Relaxed structures from a DFT study of these cases:
- bis(cyclopentadienyl)dimethylhafnium adsorbed on methylated amorphous SiO2 (a model of SiOCH), with 2.8 Si-CH3 and 1.4 OH per nm²
- the reaction O-H* + HfCp2Me2 → O-Hf(C5H5)2Me* + CH4 (HfCp2Me2 = bis(cyclopentadienyl)dimethylhafnium) on methylated amorphous SiO2 (a model of SiOCH), with 2.8 Si-CH3 and 1.4 OH per nm²
- the reaction O-H* + HfCp2Me2 → O-Hf(C5H5)Me2* + CpH (HfCp2Me2 = bis(cyclopentadienyl)dimethylhafnium) on methylated amorphous SiO2 (a model of SiOCH), with 2.8 Si-CH3 and 1.4 OH per nm²

They can include metastable forms and reference structures, such as a clean host or a free molecule. Learned potentials proposed many of the starting structures, and made any amorphous part.

A slab (C11H30HfO56Si29), relaxed in r2SCAN+rVV10 with the first 34 atoms held:
127
Lattice="12.0481 0 0 -0.1842 12.0409 0 0 0 32.5" pbc="T T F"
H 6.495 8.504 6
H 1.397 2.37 6.221
H 5.891 4.253 6.189
H 11.44 11.547 6.236
O 0.269 11.59 6.618
O 0.771 2.226 6.933
O 8.161 3.645 7.092
H 10.634 4.226 7.212
Si 6.606 3.958 7.436
Si 6.571 8.685 7.449
Si 0.771 0.764 7.654
O 7.192 10.182 7.744
H 2.94 4.14 7.884
Si 9.444 3.98 8.027
O 5.941 2.668 8.148
O 7.549 7.546 8.092
O 5.076 8.57 8.086
O 2.237 0.405 8.21
O 6.488 5.182 8.481
O 9.145 0.083 8.704
O 11.695 0.874 8.784
O 9.067 5.368 8.81
O 3.884 10.753 8.875
O 9.703 2.679 8.951
Si 7.654 6.183 8.968
Si 7.948 10.878 9
Si 3.326 0.06 9.346
Si 10.2 1.178 9.301
Si 4.285 9.267 9.312
O 8.806 9.659 9.647
O 2.968 8.441 9.835
O 6.863 11.426 10.101
O 5.329 9.28 10.562
O 2.308 11.819 10.685
Si 3.016 4.298 9.331
O 3.011 5.893 9.469
O 4.473 1.164 9.663
Si 5.368 2.515 9.67
O 4.384 3.746 9.99
O 1.803 3.598 10.151
O 7.307 6.463 10.517
Si 2.849 7.024 10.58
O 6.537 2.63 10.81
O 10.325 1.086 10.903
Si 9.204 9.48 11.211
O 1.407 6.793 11.291
O 11.727 3.261 11.54
O 10.685 10.023 11.467
O 4.135 7.033 11.583
Si 1.298 3.315 11.666
O 9.02 7.968 11.719
Si 7.094 11.466 11.715
Si 10.469 2.33 11.93
O 9.043 3.154 11.873
Si 4.97 8.401 11.918
Si 7.579 2.413 12.037
Si 7.676 7.092 11.953
Si 2.004 0.296 12.131
O 7.932 0.848 12.059
O 8.179 10.352 12.095
O 1.966 1.929 12.216
O 0.315 11.831 12.328
O 6.409 7.965 12.517
O 1.685 4.574 12.644
O 5.867 11.265 12.748
Si 1.158 6.121 12.753
Si 11.433 10.602 12.774
O 3.977 9.25 12.867
O 8.004 5.966 13.038
O 0.277 9.351 13.275
O 2.735 11.621 13.263
O 10.771 1.813 13.416
O 11.7 6.132 13.361
O 7.074 2.759 13.54
H 9.22 3.891 13.744
O 1.935 7.17 13.741
O 10.396 11.231 13.865
Si 3.356 10.283 13.953
Si 1.136 8.479 14.336
Si 5.964 11.248 14.415
Si 10.328 0.689 14.495
O 9.18 4.285 14.626
Si 8.506 5.775 14.578
H 7.054 9.114 14.717
H 8.272 10.382 14.736
O 8.774 1 14.816
O 6.223 0.73 14.934
Si 7.384 1.859 14.906
Si 11.303 6.486 14.94
O 2.261 9.504 14.876
O 9.713 6.815 14.96
O 4.525 10.721 14.95
C 7.267 10.127 15.06
H 6.239 5.458 15.442
O 0.064 7.864 15.383
C 7.107 6.05 15.735
H 6.82 7.103 15.708
O 11.209 0.832 15.823
H 11.448 4.172 15.761
H 0.882 5.092 16.097
C 11.838 5.141 16.072
H 7.234 10.137 16.152
C 7.26 2.765 16.496
H 6.346 3.358 16.548
H 2.105 11.946 16.493
H 8.114 3.409 16.686
H 7.368 5.805 16.765
H 11.496 5.337 17.091
H 0.657 9.789 17.181
H 7.205 2.011 17.285
C 1.633 11.776 17.45
Hf 11.508 0.5 17.719
H 9.502 10.389 17.84
C 0.872 10.64 17.812
H 8.658 11.941 17.808
H 10.231 2.883 18.22
C 9.51 11.406 18.25
C 1.829 0.619 18.555
H 2.308 1.587 18.588
H 11.933 3.178 18.582
C 11.125 2.447 18.685
C 0.425 10.817 19.146
H 9.327 11.325 19.325
C 1.09 0.023 19.603
H 11.864 10.124 19.704
H 10.92 2.342 19.756
H 0.903 0.462 20.572

A slab (C11H30HfO56Si29), relaxed in r2SCAN+rVV10 with the first 34 atoms held:
127
Lattice="12.0481 0 0 -0.1842 12.0409 0 0 0 32.5" pbc="T T F"
H 6.495 8.504 6
H 1.397 2.37 6.221
H 5.891 4.253 6.189
H 11.44 11.547 6.236
O 0.269 11.59 6.618
O 0.771 2.226 6.933
O 8.161 3.645 7.092
H 10.634 4.226 7.212
Si 6.606 3.958 7.436
Si 6.571 8.685 7.449
Si 0.771 0.764 7.654
O 7.192 10.182 7.744
H 2.94 4.14 7.884
Si 9.444 3.98 8.027
O 5.941 2.668 8.148
O 7.549 7.546 8.092
O 5.076 8.57 8.086
O 2.237 0.405 8.21
O 6.488 5.182 8.481
O 9.145 0.083 8.704
O 11.695 0.874 8.784
O 9.067 5.368 8.81
O 3.884 10.753 8.875
O 9.703 2.679 8.951
Si 7.654 6.183 8.968
Si 7.948 10.878 9
Si 3.326 0.06 9.346
Si 10.2 1.178 9.301
Si 4.285 9.267 9.312
O 8.806 9.659 9.647
O 2.968 8.441 9.835
O 6.863 11.426 10.101
O 5.329 9.28 10.562
O 2.308 11.819 10.685
Si 3.019 4.301 9.333
O 3.004 5.895 9.475
O 4.471 1.167 9.663
Si 5.37 2.515 9.673
O 4.391 3.751 9.988
O 1.813 3.601 10.163
O 7.301 6.466 10.513
Si 2.846 7.026 10.588
O 6.532 2.621 10.823
O 10.327 1.087 10.902
Si 9.202 9.478 11.211
O 1.409 6.794 11.311
O 11.73 3.263 11.532
O 10.682 10.023 11.47
O 4.134 7.034 11.587
Si 1.298 3.32 11.674
O 9.019 7.963 11.718
Si 7.096 11.467 11.715
Si 10.468 2.337 11.921
O 9.042 3.159 11.857
Si 7.672 7.089 11.949
Si 4.972 8.401 11.918
Si 7.586 2.411 12.045
Si 2 0.298 12.126
O 7.941 0.844 12.068
O 8.175 10.346 12.095
O 1.969 1.933 12.227
O 0.308 11.846 12.321
O 6.411 7.966 12.517
O 1.674 4.574 12.665
O 5.865 11.268 12.744
Si 1.152 6.126 12.776
Si 11.433 10.613 12.772
O 3.983 9.247 12.874
O 7.987 5.95 13.025
O 2.733 11.613 13.249
O 0.299 9.374 13.262
O 10.765 1.829 13.409
O 11.693 6.129 13.386
O 7.109 2.754 13.557
H 9.243 3.9 13.771
O 1.922 7.179 13.764
O 10.398 11.241 13.863
Si 3.358 10.281 13.954
Si 1.129 8.501 14.346
Si 5.974 11.246 14.409
Si 10.363 0.702 14.504
O 9.192 4.312 14.643
Si 8.486 5.786 14.568
H 7.06 9.102 14.692
H 8.274 10.374 14.726
O 6.261 0.721 14.935
O 8.821 1.015 14.874
Si 7.416 1.858 14.929
Si 11.261 6.536 14.944
O 9.671 6.862 14.922
O 2.266 9.514 14.885
O 4.525 10.74 14.946
C 7.268 10.113 15.045
H 2.922 0.918 15.135
H 1.737 3.289 15.449
H 6.226 5.434 15.436
O 0.026 7.91 15.369
C 7.082 6.045 15.722
H 6.775 7.092 15.687
O 11.323 0.846 15.775
H 11.424 4.247 15.854
C 2.739 1.408 16.078
H 7.233 10.111 16.137
C 2.12 2.669 16.246
C 11.753 5.241 16.154
H 0.791 5.249 16.269
C 7.252 2.765 16.513
H 6.318 3.326 16.556
H 8.086 3.431 16.714
H 7.347 5.812 16.754
H 11.322 5.467 17.133
Hf 0.567 0.994 17.226
H 7.213 2.008 17.301
H 1.162 10.312 17.313
C 3.097 0.918 17.356
C 2.09 2.956 17.634
H 3.395 12.014 17.553
H 11.607 10.54 18.018
C 0.569 10.967 17.959
H 1.662 3.832 18.096
C 2.699 1.876 18.313
H 11.08 2.943 18.558
C 11.389 1.921 18.808
H 10.473 1.322 18.902
H 1.009 10.915 18.961
H 2.801 1.784 19.384
H 11.865 1.958 19.792

A slab (C16H36HfO56Si29), relaxed in r2SCAN+rVV10 with the first 34 atoms held:
138
Lattice="12.0481 0 0 -0.1842 12.0409 0 0 0 32.5" pbc="T T F"
H 6.495 8.504 6
H 1.397 2.37 6.221
H 5.891 4.253 6.189
H 11.44 11.547 6.236
O 0.269 11.59 6.618
O 0.771 2.226 6.933
O 8.161 3.645 7.092
H 10.634 4.226 7.212
Si 6.606 3.958 7.436
Si 6.571 8.685 7.449
Si 0.771 0.764 7.654
O 7.192 10.182 7.744
H 2.94 4.14 7.884
Si 9.444 3.98 8.027
O 5.941 2.668 8.148
O 7.549 7.546 8.092
O 5.076 8.57 8.086
O 2.237 0.405 8.21
O 6.488 5.182 8.481
O 9.145 0.083 8.704
O 11.695 0.874 8.784
O 9.067 5.368 8.81
O 3.884 10.753 8.875
O 9.703 2.679 8.951
Si 7.654 6.183 8.968
Si 7.948 10.878 9
Si 3.326 0.06 9.346
Si 10.2 1.178 9.301
Si 4.285 9.267 9.312
O 8.806 9.659 9.647
O 2.968 8.441 9.835
O 6.863 11.426 10.101
O 5.329 9.28 10.562
O 2.308 11.819 10.685
Si 3.01 4.297 9.331
O 3.004 5.892 9.468
O 4.473 1.164 9.662
Si 5.364 2.517 9.668
O 4.379 3.746 9.989
O 1.798 3.596 10.152
O 7.309 6.464 10.517
Si 2.848 7.023 10.58
O 6.538 2.636 10.8
O 10.32 1.084 10.904
Si 9.205 9.485 11.213
O 1.408 6.797 11.294
O 11.728 3.253 11.55
O 10.683 10.028 11.488
O 4.139 7.028 11.578
Si 1.3 3.313 11.671
O 9.019 7.972 11.721
Si 7.092 11.468 11.713
Si 10.466 2.327 11.933
O 9.041 3.153 11.874
Si 4.97 8.397 11.916
Si 7.573 2.421 12.032
Si 7.677 7.092 11.953
Si 2.006 0.294 12.133
O 7.917 0.853 12.064
O 8.184 10.362 12.097
O 1.972 1.927 12.214
O 0.316 11.833 12.338
O 6.41 7.964 12.518
O 1.687 4.576 12.642
O 5.86 11.25 12.735
Si 1.158 6.121 12.755
Si 11.436 10.606 12.793
O 3.974 9.239 12.867
O 8.008 5.964 13.036
O 0.276 9.358 13.303
O 2.735 11.607 13.258
O 10.757 1.807 13.421
O 11.697 6.127 13.357
O 7.053 2.778 13.526
H 9.216 3.882 13.747
O 1.931 7.169 13.746
O 10.415 11.241 13.902
Si 3.352 10.272 13.952
Si 1.133 8.472 14.358
Si 5.961 11.246 14.398
Si 10.293 0.699 14.507
O 9.155 4.266 14.632
Si 8.499 5.765 14.578
H 7.06 9.125 14.731
H 8.275 10.394 14.74
O 8.744 1.022 14.806
O 6.197 0.738 14.894
Si 7.352 1.877 14.89
Si 11.303 6.469 14.94
O 2.269 9.492 14.889
O 4.529 10.71 14.944
O 9.712 6.793 14.966
C 7.268 10.144 15.061
H 6.23 5.446 15.434
O 0.062 7.841 15.392
H 2.671 1.031 15.706
C 7.093 6.046 15.725
H 6.801 7.097 15.685
H 11.422 4.148 15.751
O 11.072 0.906 15.903
H 0.89 5.026 16.019
C 11.847 5.106 16.049
H 11.879 0.423 16.104
H 1.384 2.192 16.094
H 7.227 10.167 16.153
C 2.33 1.767 16.445
H 3.066 2.582 16.414
C 7.194 2.759 16.49
H 6.257 3.314 16.547
H 8.024 3.428 16.694
H 4.864 0.643 16.834
H 7.35 5.813 16.759
H 1.086 10.727 16.946
H 11.559 5.309 17.083
H 7.168 1.988 17.265
H 3.552 10.334 17.413
C 4.544 0.322 17.812
H 11.683 11.338 17.775
H 11.476 2.311 17.906
C 0.703 11.137 17.891
C 3.766 11.121 18.12
H 1.521 3.935 18.305
Hf 2.182 0.842 18.489
H 0.775 10.31 18.607
C 0.105 2.279 18.746
C 4.606 1.084 19.004
C 1.218 3.126 18.951
H 5 2.086 19.098
C 3.474 11.107 19.505
C 0.077 1.335 19.794
H 11.405 0.54 19.911
H 3 10.3 20.045
C 4.074 0.297 20.054
C 1.887 2.699 20.118
H 2.776 3.143 20.54
C 1.182 1.583 20.64
H 3.985 0.594 21.087
H 1.434 1.031 21.533
